Relaxed structures: Pm-3m YZn(111) on P63/mmc Cr2AlC(0001)

4 cells of YZn(111) on 13 of Cr2AlC(0001), with [1-10] along [7-5-20]; the film is strained by +1.3% and +1.3% in the plane and −0.7% along its normal. The learned potential PET-MAD placed the film on the substrate, for up to three pairs of terminations. DFT then relaxed up to 6 Å on each side of the interface, with the rest of the substrate held and the rest of the film rigid, and the same atoms of each slab alone.

The interface (26 Al, 26 C, 52 Cr, 24 Y and 24 Zn atoms), relaxed in r2SCAN+rVV10:
152
Lattice="-2.8242 9.7834 0 -7.0606 -7.3376 0 0 0 38.4" pbc="T T F"
Al -7.065 -5.701 7.516
Al -5.653 -3.255 7.516
Al -7.065 -0.809 7.516
Al -4.241 -0.809 7.516
Al -1.417 -0.809 7.516
Al -8.477 1.637 7.516
Al -5.653 1.637 7.516
Al -2.829 1.637 7.516
Al -7.065 4.082 7.516
Al -4.241 4.082 7.516
Al -1.417 4.082 7.516
Al -5.653 6.528 7.516
Al -2.829 6.528 7.516
Cr -7.061 -4.073 9.691
Cr -4.237 -4.074 9.691
Cr -8.473 -1.628 9.691
Cr -5.649 -1.628 9.691
Cr -2.824 -1.628 9.691
Cr -7.061 0.818 9.691
Cr -4.237 0.818 9.691
Cr -1.412 0.818 9.691
Cr -8.473 3.264 9.691
Cr -5.649 3.264 9.691
Cr -2.824 3.264 9.691
Cr -4.237 5.71 9.691
Cr -2.824 8.156 9.691
C -7.061 -7.334 10.749
C -5.649 -4.888 10.749
C -7.061 -2.442 10.749
C -4.236 -2.442 10.749
C -8.473 0.004 10.749
C -5.649 0.004 10.749
C -2.824 0.004 10.749
C -7.061 2.45 10.749
C -4.236 2.45 10.749
C -1.412 2.45 10.749
C -5.649 4.895 10.749
C -2.824 4.895 10.749
C -4.236 7.341 10.749
Cr -7.06 -5.704 11.83
Cr -5.647 -3.258 11.83
Cr -7.06 -0.813 11.83
Cr -4.235 -0.813 11.83
Cr -1.411 -0.813 11.83
Cr -8.472 1.633 11.83
Cr -5.647 1.633 11.83
Cr -2.823 1.633 11.83
Cr -7.06 4.079 11.83
Cr -4.235 4.079 11.83
Cr -1.411 4.079 11.83
Cr -5.647 6.525 11.83
Cr -2.823 6.525 11.83
Al -7.056 -4.087 13.915
Al -4.239 -4.083 13.921
Al -8.475 -1.632 13.908
Al -5.657 -1.649 13.9
Al -2.822 -1.644 13.902
Al -7.055 0.825 13.915
Al -4.25 0.82 13.902
Al -1.403 0.823 13.902
Al -8.468 3.262 13.92
Al -5.652 3.267 13.922
Al -2.836 3.277 13.901
Al -4.249 5.706 13.915
Al -2.807 8.152 13.9
Cr -7.039 -5.715 16.018
Cr -5.642 -3.272 16.022
Cr -7.043 -0.814 15.981
Cr -4.266 -0.848 15.957
Cr -1.373 -0.827 15.958
Cr -8.472 1.639 16.017
Cr -5.654 1.651 16.018
Cr -2.838 1.671 15.956
Cr -7.062 4.076 16.042
Cr -4.249 4.075 16.026
Cr -1.418 4.054 15.983
Cr -5.668 6.501 16.021
Cr -2.842 6.528 15.985
C -2.826 0 16.91
C -5.668 -4.895 17.133
C -7.038 -2.443 17.059
C -4.247 -2.449 17.119
C -8.492 0.015 17.056
C -5.632 0.001 17.051
C -9.877 2.438 17.113
C -7.053 2.43 17.124
C -1.42 2.427 17.052
C -4.235 2.455 17.115
C -5.646 4.907 17.134
C -2.834 4.869 17.065
C -4.25 7.352 17.055
Cr -8.469 -1.632 18.006
Cr -2.82 -1.561 18.039
Cr -4.182 0.776 18.039
Cr -1.471 0.783 18.034
Cr -7.125 -4.053 18.117
Cr -7.051 0.749 18.112
Cr -4.191 5.752 18.123
Cr -2.845 8.135 18.148
Cr -4.267 -4.08 18.168
Cr -5.655 -1.602 18.153
Cr -8.454 3.238 18.162
Cr -2.799 3.25 18.154
Cr -5.643 3.282 18.158
Zn -5.886 -3.28 20.121
Zn -2.816 0.017 20.093
Zn -8.342 1.455 20.117
Zn -4.185 4.271 20.114
Zn -7.057 4.075 20.334
Y -7.316 -6.031 20.617
Y -3.001 -2.854 20.632
Y -5.254 1.543 20.616
Y -8.5 -1.625 20.697
Zn -5.427 -1.231 21.75
Zn -2.624 2.805 21.701
Zn -3.326 8.197 21.726
Y -6.309 -3.774 22.933
Y -7.729 1.297 22.926
Y -4.349 4.866 22.922
Y -2.844 -0.009 22.996
Zn -8.484 -1.636 23.819
Zn -7.08 -6.615 23.868
Zn -3.591 -2.826 23.87
Zn -4.9 2.046 23.882
Y -2.112 2.869 24.839
Y -3.531 7.693 24.84
Y -5.699 -0.84 24.851
Y -7.076 4.058 24.936
Zn -6.371 -3.693 25.897
Zn -2.84 -0.024 25.897
Zn -7.783 1.199 25.897
Zn -4.253 4.868 25.897
Y -7.079 -6.549 26.908
Y -3.549 -2.88 26.908
Y -8.491 -1.657 26.908
Y -4.961 2.012 26.908
Zn -5.665 -0.84 27.913
Zn -2.134 2.829 27.913
Zn -7.077 4.052 27.913
Zn -3.546 7.721 27.913
Y -6.372 -3.696 28.946
Y -2.841 -0.027 28.946
Y -7.784 1.196 28.946
Y -4.253 4.865 28.946
Zn -7.081 -6.548 30.011
Zn -3.551 -2.88 30.011
Zn -8.493 -1.657 30.011
Zn -4.963 2.012 30.011
Y -5.671 -0.841 30.836
Y -2.141 2.828 30.836
Y -7.083 4.051 30.836
Y -3.553 7.719 30.836

The strained slab of Pm-3m YZn(111) alone (24 Y and 24 Zn atoms), relaxed in r2SCAN+rVV10:
48
Lattice="-2.8242 9.7834 0 -7.0606 -7.3376 0 0 0 24" pbc="T T F"
Zn -6.376 -3.69 6.637
Zn -2.846 -0.021 6.637
Zn -7.788 1.202 6.637
Zn -4.258 4.87 6.637
Y -7.083 -6.547 7.363
Y -3.553 -2.878 7.363
Y -8.496 -1.656 7.363
Y -4.965 2.013 7.363
Zn -5.67 -0.837 8.155
Zn -2.14 2.832 8.155
Zn -7.083 4.055 8.155
Zn -3.552 7.724 8.155
Y -6.377 -3.693 9.398
Y -2.847 -0.024 9.398
Y -7.79 1.199 9.398
Y -4.259 4.867 9.398
Zn -7.084 -6.548 10.383
Zn -3.554 -2.88 10.383
Zn -8.496 -1.657 10.383
Zn -4.966 2.012 10.383
Y -5.671 -0.833 11.38
Y -2.14 2.835 11.38
Y -7.083 4.058 11.38
Y -3.552 7.727 11.38
Zn -6.377 -3.689 12.409
Zn -2.847 -0.021 12.409
Zn -7.789 1.202 12.409
Zn -4.259 4.871 12.409
Y -7.086 -6.545 13.421
Y -3.555 -2.877 13.421
Y -8.498 -1.654 13.421
Y -4.968 2.015 13.421
Zn -5.671 -0.836 14.426
Zn -2.141 2.833 14.426
Zn -7.083 4.056 14.426
Zn -3.553 7.724 14.426
Y -6.378 -3.692 15.459
Y -2.848 -0.024 15.459
Y -7.79 1.199 15.459
Y -4.26 4.868 15.459
Zn -7.088 -6.545 16.524
Zn -3.558 -2.876 16.524
Zn -8.5 -1.653 16.524
Zn -4.97 2.016 16.524
Y -5.678 -0.838 17.349
Y -2.148 2.831 17.349
Y -7.09 4.054 17.349
Y -3.56 7.723 17.349

The interface (26 Al, 26 C, 52 Cr, 24 Y and 24 Zn atoms), relaxed in r2SCAN+rVV10:
152
Lattice="-2.8242 9.7834 0 -7.0606 -7.3376 0 0 0 38.4" pbc="T T F"
Al -7.065 -5.701 7.535
Al -5.653 -3.255 7.535
Al -7.065 -0.809 7.535
Al -4.241 -0.809 7.535
Al -1.417 -0.809 7.535
Al -8.477 1.637 7.535
Al -5.653 1.637 7.535
Al -2.829 1.637 7.535
Al -7.065 4.082 7.535
Al -4.241 4.082 7.535
Al -1.417 4.082 7.535
Al -5.653 6.528 7.535
Al -2.829 6.528 7.535
Cr -7.061 -4.073 9.711
Cr -4.237 -4.074 9.711
Cr -8.473 -1.628 9.711
Cr -5.649 -1.628 9.711
Cr -2.824 -1.628 9.711
Cr -7.061 0.818 9.711
Cr -4.237 0.818 9.711
Cr -1.412 0.818 9.711
Cr -8.473 3.264 9.711
Cr -5.649 3.264 9.711
Cr -2.824 3.264 9.711
Cr -4.237 5.71 9.711
Cr -2.824 8.156 9.711
C -7.061 -7.334 10.769
C -5.649 -4.888 10.769
C -7.061 -2.442 10.769
C -4.236 -2.442 10.769
C -8.473 0.004 10.769
C -5.649 0.004 10.769
C -2.824 0.004 10.769
C -7.061 2.45 10.769
C -4.236 2.45 10.769
C -1.412 2.45 10.769
C -5.649 4.895 10.769
C -2.824 4.895 10.769
C -4.236 7.341 10.769
Cr -7.06 -5.704 11.85
Cr -5.647 -3.258 11.85
Cr -7.06 -0.813 11.85
Cr -4.235 -0.813 11.85
Cr -1.411 -0.813 11.85
Cr -8.472 1.633 11.85
Cr -5.647 1.633 11.85
Cr -2.823 1.633 11.85
Cr -7.06 4.079 11.85
Cr -4.235 4.079 11.85
Cr -1.411 4.079 11.85
Cr -5.647 6.525 11.85
Cr -2.823 6.525 11.85
Al -7.054 -4.087 13.932
Al -4.225 -4.066 13.923
Al -8.484 -1.633 13.932
Al -5.645 -1.62 13.932
Al -2.826 -1.623 13.938
Al -7.079 0.819 13.922
Al -4.228 0.798 13.935
Al -1.405 0.811 13.941
Al -2.822 3.243 13.921
Al -8.491 3.26 13.934
Al -5.649 3.261 13.925
Al -4.229 5.721 13.935
Al -2.832 8.149 13.94
Cr -5.604 -3.274 16.008
Cr -7.077 -0.773 16.006
Cr -8.497 1.616 16.038
Cr -5.659 1.593 15.98
Cr -2.803 1.613 16.034
Cr -1.445 4.039 16.007
Cr -7.088 4.096 15.984
Cr -4.205 4.082 15.982
Cr -5.65 6.547 16.034
Cr -7.079 -5.708 16.054
Cr -4.232 -0.836 16.054
Cr -1.415 -0.818 16.055
Cr -2.813 6.533 16.051
C -7.062 -2.448 16.957
C -7.083 2.42 17.037
C -4.206 2.437 17.034
C -5.66 4.921 17.034
C -7.062 -7.311 17.139
C -5.65 -4.874 17.113
C -5.665 -0.012 17.109
C -2.851 -0.016 17.14
C -2.809 4.879 17.11
C -4.213 7.32 17.136
C -4.229 -2.462 17.17
C -8.467 0.014 17.168
C -1.43 2.442 17.169
Cr -5.647 3.259 17.942
Cr -7.05 -3.995 18.095
Cr -8.409 -1.682 18.094
Cr -5.726 -1.664 18.093
Cr -4.287 0.849 18.129
Cr -8.422 3.285 18.133
Cr -4.241 5.644 18.127
Cr -4.21 -4.114 18.208
Cr -2.783 -1.667 18.186
Cr -1.461 0.794 18.186
Cr -7.043 0.853 18.204
Cr -2.868 3.253 18.206
Cr -2.818 8.2 18.183
Zn -8.416 1.887 20.25
Zn -7.064 -2.456 20.288
Zn -3.086 1.539 20.255
Y -5.647 3.264 20.341
Zn -5.449 6.334 20.253
Y -7.244 -5.47 20.373
Y -4.356 -1.105 20.371
Y -2.522 6.541 20.372
Y -1.406 -0.827 21.581
Y -4.925 -4.222 21.898
Y -6.608 0.281 21.891
Y -2.601 3.905 21.911
Zn -4.201 -1.618 23.187
Zn -0.706 1.968 23.191
Zn -5.648 3.246 23.167
Zn -2.167 6.951 23.188
Y -3.54 1.19 23.84
Y -8.485 2.461 23.847
Y -4.921 6.104 23.841
Y -7.063 -2.454 23.932
Zn -1.407 -0.813 24.877
Zn -4.914 -4.471 24.98
Zn -6.368 0.428 24.973
Zn -2.837 4.062 24.976
Y -4.236 -1.63 26.049
Y -0.706 2.039 26.049
Y -5.648 3.262 26.049
Y -2.118 6.931 26.049
Zn -7.061 -2.442 27.059
Zn -3.531 1.226 27.059
Zn -8.473 2.449 27.059
Zn -4.943 6.118 27.059
Y -4.941 -4.486 28.04
Y -1.41 -0.817 28.04
Y -6.353 0.406 28.04
Y -2.822 4.075 28.04
Zn -4.238 -1.631 29.224
Zn -0.708 2.038 29.224
Zn -5.65 3.261 29.224
Zn -2.12 6.929 29.224
Y -7.059 -2.448 30.105
Y -3.529 1.221 30.105
Y -8.471 2.444 30.105
Y -4.941 6.113 30.105
Zn -4.942 -4.485 30.781
Zn -1.411 -0.816 30.781
Zn -6.354 0.407 30.781
Zn -2.824 4.076 30.781

The strained slab of Pm-3m YZn(111) alone (24 Y and 24 Zn atoms), relaxed in r2SCAN+rVV10:
48
Lattice="-2.8242 9.7834 0 -7.0606 -7.3376 0 0 0 24" pbc="T T F"
Y -4.239 -1.632 6.631
Y -0.708 2.034 6.632
Y -5.656 3.264 6.631
Y -2.126 6.937 6.632
Zn -7.069 -2.448 7.492
Zn -3.537 1.22 7.491
Zn -8.48 2.441 7.494
Zn -4.949 6.11 7.493
Y -4.949 -4.493 8.586
Y -1.42 -0.824 8.587
Y -6.359 0.399 8.582
Y -2.83 4.067 8.582
Zn -4.244 -1.644 9.586
Zn -0.712 2.024 9.586
Zn -5.654 3.248 9.585
Zn -2.124 6.916 9.585
Y -7.068 -2.465 10.597
Y -3.538 1.205 10.596
Y -8.479 2.426 10.596
Y -4.949 6.095 10.596
Zn -4.948 -4.5 11.591
Zn -1.417 -0.831 11.591
Zn -6.361 0.391 11.589
Zn -2.83 4.061 11.59
Y -4.241 -1.645 12.624
Y -0.71 2.024 12.624
Y -5.653 3.247 12.624
Y -2.123 6.915 12.624
Zn -7.066 -2.458 13.634
Zn -3.535 1.211 13.634
Zn -8.478 2.434 13.634
Zn -4.948 6.103 13.634
Y -4.945 -4.501 14.614
Y -1.415 -0.833 14.614
Y -6.357 0.39 14.614
Y -2.827 4.059 14.614
Zn -4.242 -1.647 15.798
Zn -0.712 2.022 15.798
Zn -5.655 3.245 15.798
Zn -2.124 6.914 15.798
Y -7.064 -2.463 16.68
Y -3.533 1.206 16.68
Y -8.476 2.429 16.68
Y -4.945 6.097 16.68
Zn -4.946 -4.5 17.356
Zn -1.416 -0.832 17.356
Zn -6.359 0.391 17.356
Zn -2.828 4.06 17.356

The interface (26 Al, 26 C, 52 Cr, 24 Y and 24 Zn atoms), relaxed in r2SCAN+rVV10:
152
Lattice="-2.8242 9.7834 0 -7.0606 -7.3376 0 0 0 38.4" pbc="T T F"
Cr -7.058 -5.707 7.529
Cr -5.646 -3.261 7.529
Cr -7.058 -0.815 7.529
Cr -4.234 -0.815 7.529
Cr -1.41 -0.815 7.529
Cr -8.47 1.631 7.529
Cr -5.646 1.631 7.529
Cr -2.822 1.631 7.529
Cr -7.058 4.077 7.529
Cr -4.234 4.077 7.529
Cr -1.41 4.077 7.529
Cr -5.646 6.523 7.529
Cr -2.822 6.523 7.529
C -7.059 -7.336 8.54
C -5.647 -4.89 8.54
C -7.059 -2.445 8.54
C -4.235 -2.445 8.54
C -8.471 0.001 8.54
C -5.647 0.001 8.54
C -2.823 0.001 8.54
C -7.059 2.447 8.54
C -4.235 2.447 8.54
C -1.411 2.447 8.54
C -5.647 4.893 8.54
C -2.823 4.893 8.54
C -4.235 7.339 8.54
Cr -7.057 -4.075 9.634
Cr -4.232 -4.075 9.634
Cr -8.469 -1.629 9.634
Cr -5.645 -1.629 9.634
Cr -2.82 -1.629 9.634
Cr -7.057 0.816 9.634
Cr -4.232 0.816 9.634
Cr -1.408 0.816 9.634
Cr -8.469 3.262 9.634
Cr -5.645 3.262 9.634
Cr -2.82 3.262 9.634
Cr -4.232 5.708 9.634
Cr -2.82 8.154 9.634
Al -7.061 -5.707 11.733
Al -5.649 -3.261 11.733
Al -7.061 -0.815 11.733
Al -4.236 -0.815 11.733
Al -1.412 -0.815 11.733
Al -8.473 1.631 11.733
Al -5.649 1.631 11.733
Al -2.824 1.631 11.733
Al -7.061 4.076 11.733
Al -4.236 4.076 11.733
Al -1.412 4.076 11.733
Al -5.649 6.522 11.733
Al -2.824 6.522 11.733
Cr -7.06 -4.077 13.81
Cr -4.238 -4.078 13.809
Cr -8.47 -1.634 13.811
Cr -5.637 -1.633 13.815
Cr -2.827 -1.632 13.814
Cr -7.059 0.812 13.811
Cr -4.234 0.814 13.811
Cr -1.41 0.815 13.81
Cr -8.479 3.251 13.813
Cr -5.649 3.26 13.81
Cr -2.827 3.271 13.813
Cr -4.232 5.704 13.815
Cr -2.822 8.155 13.815
C -5.651 -4.897 14.872
C -7.056 -2.45 14.875
C -4.233 -2.451 14.89
C -8.467 -0.005 14.879
C -5.637 -0.004 14.878
C -2.823 0.003 14.879
C -0.003 -0.002 14.891
C -7.066 2.436 14.876
C -1.412 2.449 14.873
C -4.239 2.454 14.876
C -5.652 4.888 14.876
C -2.822 4.893 14.892
C -4.236 7.335 14.877
Cr -7.063 -5.7 15.944
Cr -5.653 -3.272 15.944
Cr -7.045 -0.825 15.929
Cr -1.422 -0.817 15.939
Cr -5.647 1.628 15.931
Cr -2.825 1.645 15.927
Cr -7.073 4.064 15.926
Cr -1.404 4.072 15.945
Cr -5.643 6.509 15.938
Cr -2.818 6.529 15.941
Cr -4.225 -0.811 15.962
Cr -8.471 1.616 15.961
Cr -4.248 4.079 15.961
Al -4.23 -4.118 17.962
Al -2.827 -1.703 18.046
Al -8.445 -1.615 17.966
Al -5.595 -1.641 17.998
Al -7.033 0.8 18.028
Al -4.238 0.838 18.023
Al -1.444 0.827 17.961
Al -8.503 3.213 18
Al -5.673 3.236 18.024
Al -2.848 3.305 17.997
Al -4.173 5.73 18.045
Al -2.875 8.195 18.049
Al -7.06 -4.08 18.172
Zn -6.957 -0.911 20.028
Zn -2.805 1.75 20.026
Zn -7.175 4.023 20.03
Zn -4.231 7.335 20.156
Y -4.521 -2.91 20.739
Y -0.253 0.475 20.737
Y -2.297 4.857 20.743
Y -5.648 1.617 20.784
Zn -3.168 -0.3 21.733
Zn -8.569 0.42 21.713
Zn -5.224 4.741 21.751
Zn -7.051 -4.081 22.008
Y -6.323 -1.142 22.987
Y -2.907 2.426 22.985
Y -7.705 3.592 22.984
Y -4.237 7.337 22.997
Zn -4.239 -3.345 23.836
Zn -0.757 0.448 23.842
Zn -2.055 5.314 23.832
Zn -5.647 1.63 23.998
Y -7.055 -4.076 24.91
Y -3.504 -0.44 24.889
Y -8.506 0.814 24.886
Y -4.913 4.512 24.895
Zn -6.346 -1.221 25.935
Zn -2.815 2.448 25.935
Zn -7.758 3.671 25.935
Zn -4.227 7.339 25.935
Y -4.226 -3.263 26.947
Y -0.696 0.406 26.947
Y -5.638 1.629 26.947
Y -2.108 5.298 26.947
Zn -7.051 -4.075 27.952
Zn -3.521 -0.406 27.952
Zn -8.463 0.817 27.952
Zn -4.933 4.486 27.952
Y -6.343 -1.223 28.985
Y -2.813 2.445 28.985
Y -7.756 3.668 28.985
Y -4.225 7.337 28.985
Zn -4.228 -3.264 30.05
Zn -0.698 0.405 30.05
Zn -5.64 1.628 30.05
Zn -2.11 5.296 30.05
Y -7.053 -4.081 30.875
Y -3.523 -0.412 30.875
Y -8.466 0.811 30.875
Y -4.935 4.479 30.875
